Relaxed surfaces of RaIrO3 (Pnma)

Miller indices refer to the conventional cell with roughly a = 5.2 Å, b = 6.0 Å, c = 10.2 Å. A slab's termination, or an adsorbate's site, needn't be the most stable one. Unless it was free, the lattice is the bulk crystal's, which may come from another functional.

A (011) slab (12 Ir, 36 O and 12 Ra atoms), relaxed in r2SCAN:
60
Lattice="5.1239 0 0 0 11.8068 0 0 0 29.587" pbc="T T F"
O 3.527 2.985 8.126
O 4.159 8.888 8.126
Ra 3.856 0.031 8.192
Ra 3.83 5.934 8.192
O 0.947 1.56 8.974
O 0.946 4.408 8.97
O 1.615 7.463 8.974
O 1.616 10.311 8.97
Ir 2.232 2.984 9.648
Ir 0.33 8.888 9.648
Ir 4.805 2.984 9.669
Ir 2.88 8.887 9.669
O 3.507 1.578 10.396
O 3.508 4.394 10.394
O 4.179 7.481 10.396
O 4.178 10.297 10.394
O 0.965 2.981 11.23
O 1.597 8.884 11.23
Ra 1.313 0.031 11.451
Ra 1.249 5.935 11.451
Ra 3.822 3.003 13.077
Ra 3.864 8.906 13.077
O 4.139 0.055 13.222
O 3.547 5.959 13.222
O 1.588 1.436 14.032
O 0.976 4.565 14.043
O 0.974 7.34 14.032
O 1.586 10.468 14.043
Ir 0.298 0.053 14.792
Ir 2.86 0.051 14.795
Ir 2.264 5.956 14.792
Ir 4.826 5.955 14.795
O 4.148 1.443 15.544
O 3.538 7.346 15.544
O 3.536 4.571 15.555
O 4.15 10.475 15.555
O 1.577 0.049 16.365
O 0.985 5.952 16.365
Ra 1.302 3.005 16.51
Ra 1.26 8.908 16.51
Ra 3.875 0.073 18.136
Ra 3.811 5.976 18.136
O 4.159 3.027 18.357
O 3.527 8.93 18.357
O 1.616 1.614 19.193
O 1.617 4.43 19.191
O 0.946 7.517 19.193
O 0.945 10.333 19.191
Ir 0.318 3.024 19.918
Ir 2.892 3.023 19.939
Ir 2.243 8.927 19.918
Ir 4.794 8.927 19.939
O 4.178 1.6 20.617
O 4.177 4.448 20.613
O 3.508 7.503 20.617
O 3.509 10.351 20.613
Ra 1.294 0.074 21.395
Ra 1.268 5.977 21.395
O 1.597 3.023 21.461
O 0.965 8.926 21.461

A (001) slab (8 Ir, 24 O and 8 Ra atoms), relaxed in r2SCAN:
40
Lattice="5.1239 0 0 0 5.9207 0 0 0 34.6333" pbc="T T F"
O 1.003 4.441 8.108
Ra 1.263 1.48 8.19
O 3.55 3.02 8.945
O 3.55 5.861 8.945
Ir 2.284 4.441 9.65
Ir 4.833 4.441 9.63
O 0.988 3.039 10.388
O 0.988 5.843 10.388
O 3.565 4.441 11.214
Ra 3.866 1.48 11.418
Ra 1.3 4.441 13.058
O 1.583 1.48 13.192
O 4.15 0.107 13.991
O 4.15 2.853 13.991
Ir 0.301 1.48 14.769
Ir 2.863 1.48 14.768
O 1.587 0.111 15.543
O 1.587 2.85 15.543
O 4.147 1.48 16.338
Ra 3.852 4.441 16.464
Ra 1.272 1.48 18.17
O 0.977 4.441 18.296
O 3.537 3.071 19.09
O 3.537 5.81 19.09
Ir 2.261 4.441 19.866
Ir 4.823 4.441 19.864
O 0.974 3.067 20.642
O 0.974 5.814 20.642
O 3.541 4.441 21.441
Ra 3.824 1.48 21.575
Ra 1.258 4.441 23.215
O 1.559 1.48 23.42
O 4.136 0.078 24.245
O 4.136 2.882 24.245
Ir 0.291 1.48 25.003
Ir 2.84 1.48 24.983
O 1.574 0.059 25.688
O 1.574 2.901 25.688
Ra 3.861 4.441 26.443
O 4.121 1.48 26.525

A (111) slab (12 Ir, 36 O and 12 Ra atoms, net moment 8.1 μB), relaxed in r2SCAN:
60
Lattice="7.8301 0 0 3.3531 10.925 0 0 0 27.2302" pbc="T T F"
O 4.464 10.305 6.537
Ir 3.568 10.807 7.902
O 6.371 0.753 8.338
O 4.529 3.473 8.875
O 3.369 6.191 8.932
O 7.876 9.532 9.693
Ir 9.742 10.317 9.722
Ra 3.075 1.238 9.757
O 0.407 0.138 9.863
Ra 8.605 6.621 9.947
O 1.935 3.956 9.987
Ir 3.849 4.76 9.996
Ra 6.804 2.797 10.492
O 5.558 5.465 10.471
Ra 4.639 8.186 10.453
O 9.801 8.912 11.226
O 5.437 0.445 11.351
O 3.933 3.337 11.538
O 2.919 5.772 11.58
Ir 7.954 9.594 11.691
Ir 2.069 3.985 11.987
O 7.098 7.741 11.998
O 6.07 10.304 12.014
O 1.212 2.141 12.298
O 8.015 4.735 12.298
O 4.411 8.154 13.196
Ra 5.311 5.334 13.294
Ra 10.907 10.773 13.361
O 6.388 2.58 13.492
Ir 6.293 8.903 13.473
O 8.167 9.652 13.739
Ir 8.262 3.329 13.757
Ra 3.648 1.459 13.869
Ra 9.244 6.897 13.936
O 2.314 4.077 14.034
O 6.54 7.496 14.932
O 5.513 10.09 14.932
O 0.655 1.928 15.216
O 7.457 4.491 15.232
Ir 4.656 8.246 15.243
Ir 6.601 2.638 15.539
O 3.806 6.459 15.65
O 2.791 8.895 15.692
O 5.765 0.862 15.879
O 4.754 3.32 16.004
Ra 7.751 9.434 16.739
Ra 2.086 4.046 16.777
O 8.997 6.766 16.759
Ir 2.876 7.471 17.234
O 4.79 8.276 17.243
Ra 5.95 5.611 17.283
O 2.965 1.169 17.367
Ra 0.297 0.069 17.473
Ir 4.813 1.915 17.508
O 6.679 2.699 17.537
O 3.356 6.041 18.298
O 10.026 8.758 18.355
O 4.831 0.553 18.892
Ir 3.157 1.424 19.328
O 2.261 1.926 20.693

A (212) slab (20 Ir, 60 O and 20 Ra atoms, net moment 3.6 μB), relaxed in r2SCAN:
100
Lattice="11.428 0 0 -2.2974 12.6963 0 0 0 26.3785" pbc="T T F"
O 6.982 6.061 7.247
O -0.976 10.256 7.228
O 5.342 11.825 7.175
O -0.381 2.853 7.415
Ra 2.241 6.17 8.48
Ir 5.904 6.495 8.524
Ir 4.541 12.473 8.541
O 0.246 8.134 8.837
Ir -0.888 9.647 8.814
Ir 0.168 3.383 8.934
Ra 9.342 6.317 8.896
O 2.025 3.408 9.015
O 4.39 7.959 9.021
O 2.564 12.677 9.134
Ra 6.585 9.803 9.287
O 9.201 11.209 9.434
O 6.872 1.563 9.572
O 9.61 3.635 9.645
O 4.491 5.549 9.835
O 0.236 5.102 10.099
Ra 2.412 10.004 10.148
Ra 2.155 0.705 10.178
O 9.296 8.813 10.198
O 6.349 7.17 10.419
O 4.565 11.91 10.524
O -0.236 10.269 10.642
Ir 5.585 0.732 10.798
Ra 9.265 0.969 10.94
O 0.222 2.755 10.913
Ir 4.423 7.226 10.86
O 4.302 2.319 11.072
Ra 6.54 4.1 11.214
O 2.375 7.238 11.185
Ir 9.3 10.54 11.263
Ir 10.375 4.237 11.368
O 9.076 5.824 11.565
O 7.309 10.701 11.738
O 4.521 9.053 11.79
Ra 2.46 4.376 11.969
O 1.938 12.439 12.024
O -2.011 12.353 12.23
Ra -0.227 7.699 12.305
O 6.41 1.461 12.551
O 9.072 3.217 12.582
O 4.527 6.371 12.734
Ir 4.426 1.567 12.924
Ir 3.24 7.933 12.93
Ra 7.004 7.967 13.007
O -0.177 4.872 13.139
O 2.415 1.736 13.239
O 1.956 9.485 13.168
O 9.413 9.82 13.21
Ra 4.365 11.338 13.372
Ir 8.129 11.372 13.449
Ir 9.24 5.041 13.455
O 9.14 0.238 13.644
O 4.594 3.392 13.797
O 7.257 5.148 13.828
O 1.952 6.952 14.148
Ra 0.168 11.606 14.074
Ra -0.221 2.233 14.409
O 9.431 6.866 14.355
O 4.06 8.604 14.641
O 6.848 10.252 14.589
O 4.59 0.785 14.814
Ir 3.291 2.372 15.01
Ir 2.069 8.765 15.115
Ra 7.126 2.509 15.165
O 8.994 12.067 15.194
O 9.364 4.29 15.307
Ra 4.401 5.64 15.438
O 2.017 3.853 15.466
Ir 6.946 12.079 15.519
Ir 8.081 5.876 15.58
O 0.177 9.036 15.736
O 6.803 7.395 15.855
O 5.02 12.135 15.96
Ra 0.083 5.903 16.201
Ra 8.957 9.301 16.23
O 2.073 10.492 16.18
O 2.002 1.506 16.279
O 9.175 1.06 16.544
O 4.057 2.973 16.733
O 6.795 5.045 16.806
O 2.168 8.096 16.945
Ra 4.784 9.502 17.092
O 8.804 6.628 17.244
O 0.214 3.2 17.363
Ir 2.07 3.226 17.444
O 6.979 11.346 17.358
Ra 4.325 0.292 17.483
O -0.305 11.171 17.542
Ir 0.829 9.658 17.565
Ir 6.828 6.832 17.838
Ir 7.762 0.114 17.854
Ra -0.002 0.438 17.899
O 2.619 3.755 18.963
O 6.684 0.548 19.131
O 6.027 7.48 19.204
O 0.917 9.05 19.151

A (110) slab (12 Ir, 36 O and 12 Ra atoms, net moment 3.8 μB), relaxed in r2SCAN:
60
Lattice="7.8301 0 0 0 10.2149 0 0 0 27.2211" pbc="T T F"
O 6.955 8.07 6.908
O 0.212 3.144 7.546
Ir 5.656 7.913 8.029
O 3.673 8.579 8.229
Ra 0.953 9.246 8.919
Ra 4.68 0.914 8.971
O 4.684 6.336 8.98
Ir 0.391 2.523 9.12
O 2.109 1.729 9.255
O 6.246 3.225 9.555
Ir 3.72 7.691 9.982
O 5.539 8.532 9.957
O 1.802 6.866 10.106
O 7.388 1.072 10.287
Ra 3.062 4.29 10.753
Ra 6.876 5.885 10.755
O 0.459 3.198 11.047
O 2.812 9.186 11.049
Ir 6.423 2.486 11.376
O 4.52 1.689 11.51
O 3.819 6.866 11.851
Ir 1.946 7.622 11.987
O 0.078 8.424 12.015
O 5.536 4.071 12.347
Ra 1.418 0.836 12.646
Ra 5.299 9.296 12.724
O 1.105 5.999 12.877
O 6.603 1.694 13.303
Ir 4.744 2.495 13.348
O 2.867 3.317 13.352
O 6.275 6.802 13.918
Ir 0.304 7.603 13.873
O 2.181 8.424 13.869
O 3.944 0.891 14.344
Ra 7.58 4.189 14.497
Ra 3.63 5.943 14.575
O 7.343 9.178 14.874
Ir 3.102 2.514 15.234
O 4.97 3.316 15.206
O 1.229 1.759 15.37
O 0.528 6.796 15.711
Ir 6.456 7.594 15.845
O 2.236 4.078 16.172
O 4.59 8.305 16.174
Ra 6.003 0.778 16.466
Ra 1.987 9.397 16.468
O 5.49 6.18 16.934
O 3.246 1.758 17.115
Ir 1.328 2.584 17.24
O 7.34 3.424 17.264
O 6.633 8.333 17.666
O 2.94 6.837 17.966
Ir 4.657 7.63 18.101
O 0.364 1.228 18.241
Ra 4.096 4.139 18.302
Ra 0.369 6.021 18.25
O 1.376 3.472 18.992
Ir 7.222 2.806 19.192
O 4.836 8.251 19.675
O 5.923 2.963 20.313

A (210) slab (20 Ir, 60 O and 20 Ra atoms, net moment 3.3 μB), relaxed in r2SCAN with the first 40 atoms held:
100
Lattice="10.2149 0 0 0 12.9025 0 0 0 27.1898" pbc="T T F"
Ir 2.554 5.304 11.544
Ir 2.553 11.755 11.544
O 6.869 3.577 11.582
O 8.453 10.028 11.582
Ra 4.249 2.196 11.817
Ra 0.858 8.648 11.817
O 9.236 2.329 12.124
O 6.086 8.781 12.124
O 1.761 0.608 12.176
O 3.346 7.059 12.176
O 6.869 1.08 12.663
O 0.979 5.81 12.714
O 8.453 7.531 12.663
O 4.129 12.261 12.714
Ra 5.966 5.943 13.021
Ra 9.357 12.394 13.021
Ir 7.66 2.836 13.294
O 3.346 4.563 13.256
Ir 7.662 9.287 13.294
O 1.761 11.014 13.256
O 8.453 4.594 13.934
Ir 2.553 6.321 13.895
O 6.869 11.045 13.934
Ir 2.554 12.773 13.895
Ra 0.858 3.214 14.169
Ra 4.249 9.665 14.169
O 3.346 1.625 14.527
O 6.086 3.347 14.476
O 1.761 8.077 14.527
O 9.236 9.798 14.476
O 8.453 2.098 15.014
O 6.869 8.549 15.014
O 0.979 0.376 15.065
O 4.129 6.828 15.065
Ra 5.966 0.509 15.372
Ra 9.357 6.96 15.372
Ir 7.662 3.853 15.646
O 1.761 5.58 15.608
Ir 7.66 10.304 15.646
O 3.346 12.031 15.608
O 7.135 5.806 7.111
O 8.187 12.257 7.111
O 1.926 4.831 7.401
O 3.182 11.282 7.401
Ir 7.928 0.398 8.467
Ra 6.004 3.503 8.458
Ir 7.394 6.849 8.467
Ra 9.319 9.954 8.458
O 3.358 2.61 8.685
O 1.749 9.061 8.685
Ir 2.533 4.254 8.882
Ir 2.574 10.705 8.882
O 8.492 2.355 9.229
O 6.83 8.807 9.229
Ra 0.941 1.201 9.576
Ra 4.167 7.652 9.576
O 6.315 1.135 9.709
O 9.007 7.586 9.709
O 1.819 5.97 9.871
O 3.288 12.421 9.871
O 3.997 4.736 10.243
O 1.11 11.187 10.243
O 8.518 0.1 10.393
O 6.804 6.551 10.393
O 1.85 3.605 10.727
O 3.258 10.057 10.727
Ra 9.355 4.996 10.765
Ra 5.968 11.447 10.765
Ir 7.698 1.8 10.959
Ir 7.624 8.252 10.959
Ir 2.517 0.905 16.231
Ir 2.591 7.356 16.231
Ra 4.247 4.161 16.425
Ra 0.86 10.612 16.425
O 6.957 5.551 16.463
O 8.365 12.003 16.463
O 1.697 2.606 16.797
O 3.411 9.057 16.797
O 9.105 4.421 16.947
O 6.218 10.872 16.947
O 6.927 3.187 17.319
O 8.396 9.638 17.319
O 3.899 1.57 17.481
O 1.208 8.022 17.481
Ra 9.274 1.505 17.614
Ra 6.048 7.956 17.614
O 1.723 0.35 17.96
O 3.384 6.801 17.96
Ir 7.641 4.903 18.308
Ir 7.682 11.354 18.308
O 6.857 0.095 18.504
O 8.466 6.547 18.504
Ir 2.287 2.308 18.723
Ra 0.896 5.654 18.732
Ir 2.82 8.759 18.723
Ra 4.211 12.105 18.732
O 7.033 4.326 19.789
O 8.289 10.777 19.789
O 2.028 3.351 20.079
O 3.08 9.802 20.079

A (102) slab (12 Ir, 36 O and 12 Ra atoms, net moment 3.7 μB), relaxed in r2SCAN with the first 22 atoms held:
60
Lattice="5.9207 0 0 0 14.4694 0 0 0 26.772" pbc="T T F"
O 3.08 12.52 11.577
O 5.801 12.52 11.577
Ir 4.441 11.05 11.923
O 0.12 4.836 12.025
O 2.84 4.836 12.025
O 3.08 9.587 12.264
O 5.801 9.587 12.264
Ir 1.48 3.373 12.366
O 0.12 1.903 12.711
O 2.84 1.903 12.711
O 4.441 7.221 13.517
Ra 1.48 6.921 13.646
Ir 4.441 9.237 13.733
Ra 4.441 14.134 13.667
O 4.441 11.259 13.939
O 1.48 14.004 13.967
Ir 1.48 1.557 14.174
Ra 1.48 11.129 14.239
Ra 4.441 3.873 14.26
O 1.48 3.573 14.39
O 3.08 8.891 15.195
O 5.801 8.891 15.195
O 4.448 0.873 6.552
O 0.304 7.571 7.392
Ir 4.448 0.085 8.048
Ir 1.384 7.244 8.664
O 2.645 8.556 8.752
O 3.014 13.413 8.766
O 5.889 13.423 8.768
O 0.191 5.605 9.191
O 2.705 5.778 9.158
Ra 1.554 10.889 9.786
Ra 4.446 3.442 10.016
O 4.468 11.016 9.962
O 4.444 0.574 10.056
Ir 4.453 13.028 10.105
O 1.502 3.103 10.35
Ir 1.473 5.162 10.568
Ra 4.396 7.561 10.632
O 1.455 7.136 10.724
Ra 1.486 0.307 10.775
Ir 4.424 7.411 15.551
O 0.161 1.087 15.677
O 2.794 1.166 15.68
O 3.038 6.026 15.911
O 5.665 5.835 16.042
O 3.247 13.005 16.02
Ir 1.567 14.034 16.047
O 0.042 12.805 16.412
Ra 4.283 10.642 16.921
Ra 1.321 3.468 17.048
Ir 4.095 5.359 17.46
Ra 4.428 0.369 17.627
O 4.507 3.536 17.569
O 4.254 7.461 17.555
Ra 1.348 7.56 17.66
Ir 1.267 12.101 17.775
O 1.381 14.093 18.036
O 1.688 10.479 18.396
O 2.53 5.308 18.545

A (101) slab (12 Ir, 36 O and 12 Ra atoms, net moment 4.6 μB), relaxed in r2SCAN with the first 24 atoms held:
60
Lattice="5.9207 0 0 0 11.428 0 0 0 29.6601" pbc="T T F"
O 0.12 1.977 12.54
O 2.84 1.977 12.54
O 3.08 9.392 12.684
O 5.801 9.392 12.684
Ra 4.441 4.336 13.386
Ir 4.441 8.107 13.477
O 1.48 4.092 13.603
Ir 1.48 2.112 14.036
Ra 4.441 0.156 14.155
O 3.08 6.827 14.263
O 5.801 6.827 14.263
O 1.48 0.128 14.481
O 4.441 8.944 15.323
O 0.12 2.245 15.541
O 2.84 2.245 15.541
Ra 1.48 8.915 15.648
Ir 4.441 6.959 15.767
O 4.441 4.979 16.2
Ir 1.48 0.965 16.327
Ra 1.48 4.735 16.418
O 0.12 11.108 17.12
O 2.84 11.108 17.12
O 3.08 7.094 17.264
O 5.801 7.094 17.264
O 5.309 10.296 7.222
O 5.537 4.48 8.271
O 3.03 0.295 8.373
O 1.828 6.113 8.561
Ir 4.36 10.523 8.621
Ra 4.41 6.902 8.678
Ir 1.129 4.646 9.347
Ra 4.2 2.495 9.672
O 5.645 9.179 9.65
O 3.149 9.298 9.679
O 1.217 2.623 9.873
O 4.44 11.182 10.579
O 2.602 4.6 10.82
Ra 1.45 11.194 10.9
O 0.053 4.46 11.017
Ir 4.436 9.266 11.185
O 4.421 7.257 11.608
Ir 1.433 3.252 11.758
Ra 1.475 7.017 11.968
Ra 4.439 2.182 17.749
Ir 4.406 5.74 18.126
O 1.483 1.793 18.187
Ra 4.473 9.435 18.591
O 2.917 4.522 18.662
Ir 1.49 11.237 18.674
O 5.789 4.548 18.99
O 1.509 9.333 19.231
Ra 1.571 6.693 19.754
O 4.611 6.495 19.989
O 2.822 11.424 20.14
O 0.213 0.002 20.181
Ra 1.738 2.607 20.683
Ir 4.761 4.614 20.697
Ir 1.525 10.223 21.14
O 4.169 3.51 21.935
O 1.53 9.6 22.711
